Relaxed point defects in SnAg2STe2 (Cc)

Each is one defect in a periodic cell, named by the atoms that it adds and removes. Nearby atoms may have rearranged, and its site needn't be the most stable one. Unless it was free, the lattice is the bulk crystal's, which may come from another functional.

One Te vacancy (Ag16S8Sn8Te15, charge -2), loosely relaxed in r2SCAN:
47
Lattice="6.216 -6.6563 -7.2444 6.216 6.6563 -7.2444 8.7844 -6.6563 7.345" pbc="T T T"
Ag 14.678 -3.175 -10.942
Sn 11.211 -1.019 -10.805
S 13.542 -1.049 -10.155
Te 9.808 -3.304 -10.097
Te 9.758 1.224 -10.076
Ag 13.249 -0.859 -7.644
Ag 10.051 -4.073 -7.49
Sn 13.748 -5.462 -7.274
Sn 6.239 -5.5 -7.214
Ag 17.335 -3.421 -7.216
Sn 9.774 0.621 -7.063
S 8.528 -5.732 -6.476
S 16.052 -5.508 -6.51
S 12.208 1.087 -6.488
Te 12.395 -3.213 -6.375
Te 8.736 3.222 -6.444
Ag 16.005 -5.609 -3.97
Sn 8.956 -1.194 -4.041
Ag 12.051 0.882 -4.005
Ag 4.753 1.071 -3.981
Ag 8.27 -5.542 -3.922
Sn 12.425 -7.794 -3.599
Ag 12.275 -3.082 -3.552
Ag 15.929 -9.803 -3.514
Ag 4.869 -3.104 -3.535
S 14.773 -7.639 -2.975
S 3.591 -0.99 -2.98
Te 11.122 -10.057 -2.774
Te 11.012 -5.484 -2.758
Te 7.393 1.052 -2.829
Te 14.914 -3.379 -2.7
Te 7.476 -3.233 -2.724
S 11.095 -1.044 -2.724
Ag 14.249 -7.639 -0.546
Ag 3.403 -1.114 -0.442
Ag 10.889 -0.955 -0.227
Ag 7.224 -3.54 0.013
Sn 11.264 -5.463 0.106
Ag 14.893 -3.491 0.154
S 13.602 -5.596 0.768
Te 6.067 -1.105 0.799
Te 9.781 -7.75 0.884
Te 9.873 -3.26 0.921
Te 13.564 -1.125 0.925
Te 13.762 -9.845 0.953
Sn 10.049 -7.799 3.737
Te 8.533 -5.533 4.535

One Ag vacancy (Ag15S8Sn8Te16, charge -1), loosely relaxed in r2SCAN:
47
Lattice="6.216 -6.6563 -7.2444 6.216 6.6563 -7.2444 8.7844 -6.6563 7.345" pbc="T T T"
Ag 14.759 -3.183 -10.819
Sn 11.257 -1.172 -10.844
S 13.573 -1.05 -10.155
Te 9.739 1.102 -10.062
Te 9.849 -3.399 -10.04
Ag 13.371 -0.994 -7.614
Sn 6.219 -5.541 -7.2
Sn 13.782 -5.508 -7.184
Ag 9.744 -3.494 -7.229
Sn 10.01 1.175 -7.22
Ag 17.22 -3.608 -7.133
S 8.553 -5.617 -6.559
S 12.347 1.103 -6.58
S 16.07 -5.757 -6.547
Te 8.485 -1.101 -6.479
Te 12.375 -3.275 -6.385
Te 8.619 3.395 -6.395
Ag 4.614 0.994 -4.058
Ag 8.371 -5.634 -4.023
Ag 15.811 -5.638 -4.049
Ag 12.082 0.964 -4.044
Ag 16.012 -9.84 -3.684
Ag 4.781 -3.174 -3.628
Ag 12.267 -3.141 -3.566
Sn 8.794 -1.167 -3.607
Sn 12.488 -7.821 -3.541
S 3.564 -1.059 -2.958
S 14.821 -7.718 -2.908
S 11.068 -1.044 -2.938
Te 7.395 -3.378 -2.752
Te 7.271 1.097 -2.805
Te 11.17 -10.082 -2.726
Te 11.033 -5.535 -2.738
Te 14.888 -3.408 -2.675
Ag 14.613 -7.658 -0.382
Ag 3.388 -1.005 -0.421
Sn 11.236 -5.434 0.141
Ag 7.438 -3.451 0.102
Ag 14.738 -3.45 0.166
S 13.576 -5.624 0.751
Te 10.082 -3.042 0.771
Te 6.038 -1.114 0.846
Te 13.658 -9.923 0.904
Te 9.82 -7.795 0.88
Te 13.43 -1.098 0.919
Sn 10.021 -7.828 3.734
Te 8.562 -5.535 4.519

One Sn vacancy (Ag16S8Sn7Te16, charge -4), loosely relaxed in r2SCAN:
47
Lattice="6.216 -6.6563 -7.2444 6.216 6.6563 -7.2444 8.7844 -6.6563 7.345" pbc="T T T"
Sn 11.153 -1.213 -11.089
Ag 14.705 -3.129 -10.972
S 13.443 -1.067 -10.209
Te 9.817 1.118 -10.056
Te 9.818 -3.356 -9.971
Ag 13.346 -0.924 -7.701
Sn 9.943 1.137 -7.189
Sn 13.778 -5.529 -7.136
Ag 9.828 -3.634 -7.118
Ag 17.4 -3.465 -7.086
S 8.564 -5.601 -6.52
S 16.112 -5.608 -6.523
S 12.285 1.041 -6.486
Te 8.643 3.491 -6.544
Te 12.488 -3.223 -6.37
Te 8.522 -1.217 -6.4
Ag 8.346 -5.682 -4.115
Ag 15.921 -5.652 -3.956
Ag 4.666 -3.147 -4.028
Ag 4.508 1.045 -4.049
Ag 12.379 1.003 -3.899
Ag 15.906 -9.977 -3.481
Sn 12.531 -7.828 -3.499
Ag 12.261 -3.15 -3.525
Sn 8.764 -1.21 -3.544
S 3.488 -1.107 -3.086
Te 11.097 -10.049 -2.763
S 14.845 -7.71 -2.823
Te 7.279 -3.409 -2.816
S 11.063 -1.025 -2.826
Te 7.298 1.107 -2.771
Te 10.979 -5.552 -2.746
Te 14.907 -3.378 -2.715
Ag 3.199 -0.742 -0.619
Ag 14.463 -7.835 -0.192
Ag 11.204 -1.057 -0.162
Ag 7.243 -3.493 -0.009
Sn 11.309 -5.484 0.109
Ag 14.664 -3.311 0.156
Te 13.83 -10.305 0.673
Te 9.795 -7.771 0.779
S 13.64 -5.575 0.756
Te 13.806 -0.78 0.801
Te 9.879 -3.27 0.91
Te 6.023 -1.129 0.899
Sn 9.879 -7.662 3.696
Te 8.531 -5.591 4.837

One Sn vacancy (Ag16S8Sn7Te16, charge -3, atomic moments summing to 0.7 μB), loosely relaxed in r2SCAN:
47
Lattice="6.216 -6.6563 -7.2444 6.216 6.6563 -7.2444 8.7844 -6.6563 7.345" pbc="T T T"
Sn 11.161 -1.212 -11.08
Ag 14.721 -3.142 -10.949
S 13.452 -1.079 -10.196
Te 9.815 1.122 -10.06
Te 9.793 -3.357 -9.99
Ag 13.349 -0.927 -7.686
Ag 9.831 -3.651 -7.16
Sn 9.951 1.146 -7.194
Sn 13.783 -5.52 -7.139
Ag 17.409 -3.456 -7.082
S 8.536 -5.574 -6.505
S 16.114 -5.605 -6.518
S 12.288 1.046 -6.481
Te 8.656 3.495 -6.515
Te 12.457 -3.226 -6.376
Te 8.525 -1.21 -6.411
Ag 8.364 -5.703 -4.085
Ag 15.925 -5.664 -3.953
Ag 4.673 -3.142 -4.039
Ag 4.519 1.042 -4.043
Ag 12.35 0.992 -3.9
Sn 8.764 -1.201 -3.552
Ag 15.895 -9.97 -3.495
Sn 12.527 -7.823 -3.516
Ag 12.278 -3.137 -3.538
S 3.491 -1.103 -3.072
S 14.832 -7.712 -2.823
Te 10.993 -5.538 -2.754
Te 7.26 -3.415 -2.846
S 11.058 -1.034 -2.821
Te 7.286 1.11 -2.766
Te 11.116 -10.063 -2.724
Te 14.91 -3.39 -2.714
Ag 3.167 -0.721 -0.611
Ag 14.482 -7.818 -0.182
Ag 11.194 -1.056 -0.162
Ag 7.254 -3.506 -0.029
Sn 11.3 -5.487 0.108
Ag 14.696 -3.319 0.144
Te 13.859 -10.303 0.651
Te 9.79 -7.773 0.813
S 13.627 -5.564 0.757
Te 13.796 -0.803 0.809
Te 9.872 -3.269 0.903
Te 6.023 -1.126 0.871
Sn 9.886 -7.671 3.716
Te 8.523 -5.584 4.812

One interstitial S atom (Ag16S9Sn8Te16, charge -2), loosely relaxed in r2SCAN:
49
Lattice="6.216 -6.6563 -7.2444 6.216 6.6563 -7.2444 8.7844 -6.6563 7.345" pbc="T T T"
Sn 11.627 -1.049 -11.12
Ag 14.771 -3.06 -10.74
Te 10.009 -3.192 -10.234
Te 9.815 1.027 -10.178
S 13.451 -1.408 -9.407
S 8.653 -5.385 -7.856
Ag 9.828 -3.243 -7.423
Sn 9.872 1.24 -7.323
Sn 6.358 -5.706 -7.195
Sn 13.635 -5.476 -7.21
Ag 17.319 -3.631 -7.207
Ag 13.325 -1.018 -6.905
S 15.952 -5.637 -6.555
S 12.169 1.172 -6.575
Te 8.423 -1.065 -6.501
Te 8.541 3.486 -6.368
Te 12.22 -3.407 -6.111
S 7.312 -6.698 -5.109
Ag 12.156 0.9 -4.078
Ag 15.954 -5.717 -4.006
Ag 4.558 1.052 -4.03
Ag 4.8 -3.282 -3.774
Sn 8.633 -1.214 -3.634
Sn 12.552 -7.866 -3.534
Ag 12.395 -3.064 -3.296
S 3.656 -1.136 -3.116
Ag 8.542 -6.065 -2.975
S 10.96 -1.051 -3.016
S 14.881 -7.768 -2.932
Te 11.197 -10.116 -2.785
Te 7.374 -3.471 -2.769
Te 7.256 1.127 -2.833
Te 11.186 -5.526 -2.667
Te 15.048 -3.425 -2.742
Ag 3.348 -1.067 -0.545
Ag 10.673 -0.989 -0.518
Ag 14.593 -7.716 -0.402
Ag 7.221 -3.42 0.014
Ag 14.684 -3.42 0.09
Sn 11.288 -5.542 0.155
Te 13.229 -1.115 0.541
Te 13.736 -10.052 0.798
S 13.619 -5.643 0.751
Te 9.863 -3.301 0.823
Te 9.881 -7.885 0.866
Te 5.967 -1.104 0.869
Ag 9.898 -3.269 3.644
Sn 10.081 -7.757 3.704
Te 8.476 -5.571 4.313

One interstitial Te atom (Ag16S8Sn8Te17, charge -2), loosely relaxed in r2SCAN:
49
Lattice="6.216 -6.6563 -7.2444 6.216 6.6563 -7.2444 8.7844 -6.6563 7.345" pbc="T T T"
Ag 14.865 -2.964 -11.004
Sn 11.129 -1.155 -10.83
S 13.474 -0.992 -10.261
Te 9.631 1.104 -10.008
Te 9.972 -3.467 -9.946
Ag 13.388 -0.872 -7.749
Sn 9.894 1.187 -7.164
Sn 13.452 -5.554 -7.132
Ag 17.068 -3.669 -7.095
Ag 9.754 -3.464 -7.113
S 8.426 -5.58 -6.69
Te 8.623 3.541 -6.531
S 15.784 -5.707 -6.41
Te 12.399 -3.082 -6.421
Te 8.45 -1.113 -6.353
S 12.192 0.984 -6.449
Te 11.607 -6.718 -4.939
Ag 8.277 -5.66 -4.182
Sn 13.235 -8.93 -4.124
Ag 4.825 0.953 -3.984
Ag 15.632 -5.825 -3.898
Ag 11.901 1.056 -3.908
Ag 12.169 -3.07 -3.62
Ag 4.755 -3.195 -3.508
Sn 8.648 -1.082 -3.502
Ag 16.133 -9.889 -3.301
S 3.406 -1.056 -3.233
Te 7.394 1.35 -2.896
Te 7.392 -3.451 -2.804
S 10.96 -1.029 -2.802
Te 14.783 -3.438 -2.736
Te 11.091 -9.988 -2.574
S 14.9 -7.799 -2.585
Te 10.788 -5.274 -2.549
Ag 3.124 -0.819 -0.76
Te 5.892 -1.32 -0.374
Ag 10.677 -1.023 -0.301
Ag 14.563 -7.779 -0.129
Sn 14.857 -12.166 0.071
Sn 11.386 -5.465 0.116
Ag 14.756 -3.455 0.093
Ag 7.349 -3.619 0.27
Te 9.783 -7.767 0.718
S 13.686 -5.608 0.838
Te 13.406 -1.134 0.902
Te 13.474 -10.014 1.026
Te 9.969 -3.321 1.081
Sn 9.855 -7.876 3.549
Te 8.454 -5.591 4.466

One interstitial Te atom (Ag16S8Sn8Te17, charge -1, atomic moments summing to 0.7 μB), loosely relaxed in r2SCAN:
49
Lattice="6.216 -6.6563 -7.2444 6.216 6.6563 -7.2444 8.7844 -6.6563 7.345" pbc="T T T"
Ag 14.916 -2.979 -10.987
Sn 11.151 -1.16 -10.827
S 13.493 -1.009 -10.244
Te 10.007 -3.485 -9.957
Te 9.632 1.092 -10.016
Ag 13.367 -0.856 -7.732
Sn 13.466 -5.533 -7.191
Sn 9.901 1.181 -7.178
Ag 9.753 -3.473 -7.134
Ag 17.083 -3.684 -7.01
S 8.423 -5.576 -6.689
S 12.203 1.031 -6.453
Te 8.623 3.522 -6.507
S 15.78 -5.718 -6.423
Te 12.387 -3.095 -6.42
Te 8.454 -1.116 -6.375
Te 11.592 -6.674 -4.941
Ag 8.265 -5.679 -4.175
Sn 13.159 -8.897 -4.091
Ag 4.823 0.912 -3.988
Ag 15.625 -5.816 -3.903
Ag 11.909 1.028 -3.911
Ag 12.197 -3.052 -3.625
Ag 4.727 -3.2 -3.549
Sn 8.634 -1.097 -3.519
Ag 16.17 -9.881 -3.25
S 3.405 -1.068 -3.219
Te 7.395 1.334 -2.911
Te 7.359 -3.461 -2.815
S 10.939 -1.039 -2.81
Te 14.788 -3.443 -2.731
S 14.882 -7.818 -2.634
Te 11.117 -10.04 -2.519
Te 10.771 -5.228 -2.541
Ag 3.092 -0.854 -0.733
Te 5.898 -1.291 -0.358
Ag 10.688 -1.036 -0.306
Ag 14.58 -7.73 -0.167
Sn 14.867 -12.184 0.055
Sn 11.348 -5.47 0.144
Ag 14.771 -3.468 0.09
Ag 7.381 -3.558 0.242
Te 9.758 -7.774 0.727
S 13.661 -5.599 0.828
Te 13.413 -1.142 0.9
Te 13.507 -9.984 0.98
Te 9.955 -3.287 1.127
Sn 9.858 -7.873 3.557
Te 8.461 -5.577 4.453

One interstitial Ag atom (Ag17S8Sn8Te16, charge +1), loosely relaxed in r2SCAN:
49
Lattice="6.216 -6.6563 -7.2444 6.216 6.6563 -7.2444 8.7844 -6.6563 7.345" pbc="T T T"
Ag 14.859 -3.208 -10.913
Sn 11.26 -1.235 -10.892
S 13.588 -1.101 -10.254
Te 9.769 1.075 -10.206
Te 9.878 -3.428 -10.017
Ag 13.348 -1.08 -7.75
Sn 9.872 0.992 -7.375
Sn 13.717 -5.472 -7.24
Ag 9.751 -3.563 -7.2
Ag 17.215 -3.551 -6.775
S 16.022 -5.7 -6.565
S 12.184 0.925 -6.57
Te 8.57 3.334 -6.563
S 8.509 -5.645 -6.546
Te 12.366 -3.26 -6.37
Te 8.422 -1.221 -6.44
Ag 4.613 0.986 -4.052
Ag 15.904 -5.665 -4.044
Ag 8.332 -5.624 -4.013
Ag 4.807 -3.164 -3.636
Ag 12.327 -3.2 -3.566
Sn 8.726 -1.193 -3.585
Ag 12.209 0.945 -3.642
Ag 16.077 -9.757 -3.549
Sn 12.534 -7.715 -3.507
S 3.574 -1.073 -3.003
S 14.86 -7.669 -2.887
S 11.051 -1.133 -2.92
Te 7.292 1.125 -2.848
Te 10.982 -5.5 -2.747
Te 7.378 -3.404 -2.699
Te 14.931 -3.448 -2.713
Te 11.225 -9.961 -2.493
Ag 3.276 -0.955 -0.517
Ag 14.592 -7.627 -0.383
Ag 10.828 -1.102 -0.408
Sn 14.977 -12.171 0.118
Sn 11.203 -5.505 0.105
Ag 7.135 -3.516 0.141
Ag 14.639 -3.525 0.069
S 13.526 -5.643 0.763
Te 13.668 -9.899 0.915
Te 9.716 -7.786 0.875
Te 9.804 -3.289 0.908
Te 13.487 -1.144 0.859
Te 5.969 -1.043 0.871
Ag 4.859 -3.696 2.009
Sn 10.027 -7.841 3.718
Te 8.653 -5.506 4.508

One interstitial Sn atom (Ag16S8Sn9Te16, charge +2), loosely relaxed in r2SCAN:
49
Lattice="6.216 -6.6563 -7.2444 6.216 6.6563 -7.2444 8.7844 -6.6563 7.345" pbc="T T T"
Ag 14.555 -3.334 -10.778
Sn 11.183 -1.182 -10.831
S 13.527 -1.034 -10.16
Te 9.931 -3.443 -9.971
Te 9.804 1.15 -10.037
Ag 13.382 -0.99 -7.618
Ag 17.188 -3.474 -7.252
Ag 9.79 -3.469 -7.18
Sn 10.064 1.076 -7.209
Sn 13.762 -5.436 -7.095
S 8.46 -5.56 -6.679
S 16.09 -5.58 -6.487
S 12.349 1.02 -6.482
Te 8.501 3.285 -6.457
Te 8.537 -1.127 -6.35
Te 12.385 -3.221 -6.32
Sn 9.739 -7.774 -4.828
Ag 7.973 -5.521 -4.178
Ag 15.983 -5.665 -3.977
Ag 4.612 0.98 -4.032
Ag 12.12 1.014 -3.961
Ag 4.766 -3.151 -3.703
Ag 16.132 -9.862 -3.54
Ag 12.323 -3.113 -3.531
Sn 8.819 -1.165 -3.514
Sn 12.85 -7.731 -3.314
S 3.548 -1.063 -2.988
S 11.128 -1.022 -2.857
Te 11.166 -9.933 -2.826
S 15.151 -7.704 -2.702
Te 11.175 -5.517 -2.67
Te 14.938 -3.432 -2.721
Te 7.358 -3.344 -2.728
Te 7.217 1.011 -2.68
Ag 2.981 -1.045 -0.579
Ag 10.848 -0.957 -0.365
Ag 14.718 -7.625 -0.217
Sn 14.884 -12.127 0.018
Ag 7.42 -3.652 0.022
Ag 14.588 -3.407 0.021
Sn 11.345 -5.488 0.178
Te 9.801 -7.749 0.845
S 13.669 -5.588 0.824
Te 13.584 -9.882 0.864
Te 9.973 -3.239 0.92
Te 13.471 -1.075 0.92
Te 6.371 -1.217 1.047
Sn 10.004 -7.831 3.68
Te 8.549 -5.516 4.428

S in place of one Ag atom (Ag15S9Sn8Te16, charge +1), loosely relaxed in r2SCAN:
48
Lattice="6.216 -6.6563 -7.2444 6.216 6.6563 -7.2444 8.7844 -6.6563 7.345" pbc="T T T"
Sn 11.255 -1.172 -10.782
Ag 14.81 -3.205 -10.69
S 13.584 -1.067 -10.13
Te 9.707 1.104 -10.083
Te 9.798 -3.369 -10.026
S 18.038 -3.947 -7.734
Ag 13.425 -1.02 -7.582
Sn 6.338 -5.637 -7.27
Ag 9.738 -3.51 -7.235
Sn 9.963 1.189 -7.244
Sn 13.652 -5.488 -7.117
S 12.297 1.053 -6.618
S 8.624 -5.652 -6.536
S 15.903 -5.614 -6.388
Te 8.509 -1.105 -6.439
Te 12.317 -3.228 -6.332
Te 8.666 3.408 -6.257
Ag 12.157 0.765 -4.148
Ag 8.398 -5.696 -4.001
Ag 4.574 1.026 -3.991
Ag 15.756 -5.606 -3.895
Ag 4.666 -3.165 -3.702
Ag 15.981 -9.833 -3.617
Sn 8.699 -1.12 -3.588
Sn 12.531 -7.658 -3.549
Ag 12.301 -3.136 -3.532
S 3.54 -1.05 -2.975
Te 11.335 -10.153 -2.876
Te 7.293 -3.394 -2.918
S 11.018 -1.057 -2.878
S 14.83 -7.725 -2.84
Te 10.995 -5.479 -2.693
Te 7.22 1.132 -2.739
Te 14.89 -3.359 -2.581
Ag 3.331 -1.057 -0.47
Ag 14.676 -7.392 -0.358
Ag 10.725 -0.869 -0.383
Ag 7.235 -3.474 -0.098
Sn 11.2 -5.467 0.181
Ag 14.805 -3.412 0.24
Te 13.78 -9.859 0.714
S 13.54 -5.522 0.826
Te 9.826 -3.187 0.847
Te 9.835 -7.828 0.854
Te 5.969 -1.145 0.877
Te 13.472 -1.073 0.961
Sn 10.01 -7.837 3.673
Te 8.573 -5.554 4.505

Te in place of one Ag atom (Ag15S8Sn8Te17, charge +1), relaxed in r2SCAN:
48
Lattice="6.216 -6.6563 -7.2444 6.216 6.6563 -7.2444 8.7844 -6.6563 7.345" pbc="T T T"
Ag 14.772 -3.162 -10.84
Sn 11.366 -1.169 -10.762
Te 9.943 -3.426 -10.074
S 13.67 -1.042 -10.068
Te 9.833 1.106 -10.052
Ag 13.404 -0.993 -7.557
Ag 9.692 -3.484 -7.294
Sn 6.225 -5.508 -7.188
Sn 13.632 -5.508 -7.207
Sn 9.975 1.164 -7.214
Ag 17.26 -3.523 -7.138
S 8.561 -5.606 -6.58
Te 8.421 -1.114 -6.574
S 12.299 1.041 -6.534
S 15.956 -5.568 -6.357
Te 12.313 -3.253 -6.417
Te 8.644 3.411 -6.388
Ag 8.326 -5.678 -4.084
Ag 4.653 0.955 -4.103
Ag 12.137 1.032 -4.013
Ag 15.965 -5.644 -3.784
Sn 8.617 -1.208 -3.741
Sn 12.49 -7.847 -3.555
Ag 12.397 -3.345 -3.646
Ag 4.802 -3.145 -3.61
S 11.054 -1.197 -3.366
Ag 16.084 -9.807 -3.349
S 14.809 -7.709 -2.905
S 3.607 -1.038 -2.948
Te 10.992 -5.567 -2.778
Te 7.295 1.126 -2.826
Te 11.157 -10.083 -2.697
Te 7.41 -3.445 -2.74
Te 14.936 -3.364 -2.656
Te 10.408 -0.841 -0.826
Ag 14.568 -7.655 -0.391
Ag 3.372 -0.992 -0.434
Sn 11.314 -5.487 0.043
Ag 7.328 -3.531 0.081
Ag 14.797 -3.432 0.171
S 13.619 -5.58 0.722
Te 6.014 -1.158 0.836
Te 13.665 -9.904 0.936
Te 9.811 -7.732 0.897
Te 9.965 -3.162 0.933
Te 13.585 -1.095 1.054
Sn 10.068 -7.785 3.75
Te 8.556 -5.526 4.523

Ag in place of one S atom (Ag17S7Sn8Te16, charge +1), loosely relaxed in r2SCAN:
48
Lattice="6.216 -6.6563 -7.2444 6.216 6.6563 -7.2444 8.7844 -6.6563 7.345" pbc="T T T"
Sn 11.171 -1.132 -10.928
Ag 14.719 -3.164 -10.823
Te 9.734 -3.387 -10.227
S 13.452 -1.13 -10.08
Te 9.73 1.153 -10.082
Ag 9.867 -2.992 -7.568
Ag 13.236 -1.163 -7.491
Sn 13.743 -5.536 -7.254
Ag 17.362 -3.56 -7.199
Sn 9.969 1.193 -7.233
Sn 6.93 -5.49 -7.018
S 12.301 1.043 -6.576
S 16.049 -5.602 -6.522
Te 8.36 -1.007 -6.421
Te 8.492 3.364 -6.387
Ag 9.768 -5.563 -6.317
Te 12.184 -3.463 -6.251
Ag 4.589 1.003 -4.145
Ag 12.111 1.035 -4.066
Ag 15.853 -5.672 -3.99
Ag 4.719 -3.147 -3.807
Ag 15.813 -9.911 -3.58
Ag 8.378 -5.737 -3.643
Sn 8.764 -1.148 -3.583
Sn 12.441 -7.817 -3.525
Ag 12.303 -3.041 -3.409
S 3.521 -1.033 -3.072
S 14.763 -7.705 -2.922
S 11.071 -0.956 -2.882
Te 11.116 -10.075 -2.752
Te 11.014 -5.476 -2.796
Te 7.316 -3.355 -2.816
Te 7.213 1.11 -2.831
Te 14.914 -3.413 -2.716
Ag 3.473 -1.386 -0.654
Ag 14.438 -7.705 -0.385
Ag 11.018 -0.952 -0.314
Ag 7.228 -3.461 0.008
Sn 11.1 -5.484 0.093
Ag 14.618 -3.463 0.083
S 13.444 -5.615 0.669
Te 13.836 -10.1 0.807
Te 9.752 -7.867 0.836
Te 5.891 -1.062 0.827
Te 9.846 -3.174 0.872
Te 13.749 -0.932 0.865
Sn 9.939 -7.764 3.706
Te 8.585 -5.568 4.761

Ag in place of one S atom (Ag17S7Sn8Te16, charge -1), loosely relaxed in r2SCAN:
48
Lattice="6.216 -6.6563 -7.2444 6.216 6.6563 -7.2444 8.7844 -6.6563 7.345" pbc="T T T"
Sn 11.122 -1.195 -10.893
Ag 14.722 -3.155 -10.813
Te 9.61 -3.395 -10.186
S 13.417 -1.109 -10.099
Te 9.747 1.138 -10.023
Ag 9.877 -3.112 -7.532
Ag 13.442 -1.064 -7.505
Sn 13.889 -5.553 -7.187
Ag 17.358 -3.463 -7.167
Sn 10.05 1.181 -7.175
Sn 6.96 -5.491 -6.971
S 12.368 1.03 -6.503
S 16.179 -5.607 -6.449
Te 12.348 -3.393 -6.413
Te 8.463 -1.044 -6.383
Te 8.599 3.377 -6.37
Ag 10.012 -5.594 -6.063
Ag 8.017 -5.759 -4.119
Ag 12.172 1.046 -3.956
Ag 15.819 -5.682 -3.922
Ag 4.66 -3.13 -3.855
Ag 4.599 0.939 -3.83
Ag 15.663 -9.856 -3.633
Sn 12.324 -7.706 -3.605
Ag 12.215 -3.174 -3.556
Sn 8.787 -1.179 -3.548
Te 10.657 -5.497 -3.271
S 3.424 -1.105 -2.958
Te 7.291 -3.386 -2.851
S 11.093 -1.015 -2.871
S 14.617 -7.656 -2.844
Te 11.128 -10.014 -2.741
Te 7.291 1.104 -2.743
Te 14.791 -3.453 -2.642
Ag 3.58 -1.274 -0.522
Ag 14.466 -7.573 -0.273
Ag 10.978 -1.062 -0.292
Sn 11.617 -5.489 -0.114
Ag 7.42 -3.59 -0.052
Ag 14.663 -3.414 0.155
Te 6.109 -1.163 0.741
Te 13.854 -10.059 0.78
Te 9.861 -7.769 0.895
Te 9.968 -3.314 0.896
Te 13.718 -0.927 0.893
S 13.85 -5.573 1.105
Sn 9.858 -7.832 3.686
Te 8.553 -5.577 4.781

Ag in place of one Te atom (Ag17S8Sn8Te15, charge +1), loosely relaxed in r2SCAN:
48
Lattice="6.216 -6.6563 -7.2444 6.216 6.6563 -7.2444 8.7844 -6.6563 7.345" pbc="T T T"
Sn 11.173 -1.121 -10.788
Ag 14.692 -3.116 -10.38
S 13.539 -0.98 -10.267
Te 9.854 -3.417 -10.049
Te 9.725 1.138 -10.005
Ag 13.368 -1.141 -7.759
Sn 13.67 -5.473 -7.253
Ag 17.157 -3.603 -7.296
Ag 9.787 -3.435 -7.266
Sn 6.242 -5.49 -7.25
Sn 10.002 1.451 -7.121
S 12.37 0.886 -6.655
S 15.974 -5.674 -6.544
S 8.551 -5.568 -6.536
Te 8.582 -1 -6.482
Te 12.374 -3.26 -6.314
Ag 12.183 0.822 -4.156
Ag 15.947 -5.738 -4.014
Ag 8.372 -5.541 -4.016
Ag 4.573 0.943 -4.027
Ag 4.709 -3.238 -3.8
Sn 8.772 -1.175 -3.68
Ag 16.01 -9.828 -3.552
Sn 12.555 -7.731 -3.507
Ag 12.361 -3.168 -3.481
Te 11.181 -10.109 -2.937
S 3.601 -1.129 -2.911
S 11.077 -1.068 -2.917
Te 7.261 1.111 -2.866
S 14.86 -7.705 -2.842
Te 7.304 -3.325 -2.824
Te 11 -5.516 -2.74
Te 15.014 -3.466 -2.688
Ag 3.668 -0.655 -0.468
Ag 10.849 -1.026 -0.406
Ag 14.716 -7.649 -0.283
Ag 7.323 -3.671 -0.058
Ag 14.237 -3.409 -0.082
Sn 11.246 -5.528 0.131
Te 13.564 -9.926 0.766
S 13.582 -5.627 0.783
Te 9.817 -7.844 0.879
Te 9.891 -3.269 0.888
Te 6.125 -1.239 0.866
Te 13.475 -1.033 0.947
Ag 3.892 -2.984 1.691
Sn 10.064 -7.828 3.738
Te 8.571 -5.558 4.496

Ag in place of one Te atom (Ag17S8Sn8Te15, charge -1), relaxed in r2SCAN:
48
Lattice="6.216 -6.6563 -7.2444 6.216 6.6563 -7.2444 8.7844 -6.6563 7.345" pbc="T T T"
Ag 14.745 -3.263 -10.894
Sn 11.223 -1.021 -10.826
S 13.557 -1.123 -10.196
Te 9.811 1.314 -10.229
Te 9.733 -3.202 -9.972
Ag 13.238 -0.874 -7.705
Sn 13.816 -5.473 -7.277
Ag 9.973 -3.875 -7.331
Sn 9.58 0.796 -7.329
Sn 6.28 -5.48 -7.22
S 16.141 -5.478 -6.573
Ag 8.275 -1.521 -6.591
S 8.563 -5.729 -6.469
S 11.971 0.918 -6.535
Te 12.459 -3.226 -6.397
Te 8.718 3.315 -6.431
Ag 16.011 -5.605 -4.043
Ag 11.896 0.88 -4.017
Ag 8.3 -5.595 -3.927
Sn 8.788 -1.469 -3.866
Ag 4.725 1.199 -3.846
Ag 4.928 -2.968 -3.651
Ag 15.894 -9.854 -3.557
Sn 12.48 -7.785 -3.585
Ag 12.305 -3.103 -3.585
S 14.832 -7.629 -2.995
S 3.585 -0.933 -2.985
S 11.002 -1.126 -2.786
Te 7.398 0.966 -2.844
Te 11.184 -10.053 -2.731
Te 11.059 -5.5 -2.727
Te 14.933 -3.4 -2.716
Te 7.384 -3.449 -2.514
Ag 14.58 -7.329 -0.533
Ag 3.476 -1.095 -0.459
Ag 10.83 -1.005 -0.27
Ag 11.286 -10.009 0.085
Sn 11.302 -5.477 0.136
Ag 14.884 -3.421 0.116
Ag 7.117 -3.706 0.254
Te 6.123 -1.118 0.817
Te 14.033 -9.664 0.867
Te 9.806 -7.756 0.883
S 13.626 -5.512 0.882
Te 9.843 -3.3 0.915
Te 13.532 -1.069 0.909
Sn 10.044 -7.794 3.742
Te 8.488 -5.556 4.535

Ag in place of one Te atom (Ag17S8Sn8Te15, charge -3), loosely relaxed in r2SCAN:
48
Lattice="6.216 -6.6563 -7.2444 6.216 6.6563 -7.2444 8.7844 -6.6563 7.345" pbc="T T T"
Sn 11.139 -1.084 -10.842
S 13.451 -1.17 -10.174
Te 9.794 1.268 -10.173
Te 9.631 -3.267 -10.051
Ag 13.227 -0.927 -7.647
Ag 10.032 -4.076 -7.482
Sn 13.876 -5.433 -7.158
Sn 9.781 0.91 -7.205
Ag 17.384 -3.29 -7.097
Ag 6.362 3.302 -7.104
S 8.415 -5.671 -6.496
S 12.16 0.996 -6.465
Te 9.02 3.521 -6.453
S 16.193 -5.477 -6.443
Te 12.363 -3.256 -6.35
Ag 7.739 -0.461 -6.08
S 5.744 1.049 -6.126
Ag 8.132 -5.664 -3.965
Ag 11.912 0.903 -3.95
Ag 15.94 -5.575 -3.902
Sn 8.786 -1.358 -3.79
Ag 4.657 1.132 -3.84
Ag 15.765 -9.781 -3.672
Sn 12.282 -7.72 -3.692
Ag 4.881 -3.02 -3.714
Ag 8.487 3.38 -3.711
Ag 12.184 -3.178 -3.511
S 3.485 -0.998 -3.077
S 14.639 -7.615 -3.036
Te 10.778 -5.524 -2.908
Te 11.126 -10.013 -2.704
S 10.994 -1.094 -2.72
Te 7.363 1.024 -2.682
Te 7.345 -3.418 -2.568
Te 14.828 -3.375 -2.594
Ag 14.369 -7.263 -0.62
Ag 3.473 -0.804 -0.569
Ag 10.778 -1.048 -0.178
Sn 11.69 -5.611 -0.004
Sn 14.92 -12.124 0.078
Ag 7.282 -3.637 0.231
Te 6.13 -1.092 0.722
Te 13.903 -9.667 0.812
Te 9.706 -7.688 0.865
Te 9.974 -3.457 0.859
Te 13.531 -1.168 0.905
Sn 9.927 -7.83 3.647
Te 8.45 -5.544 4.484
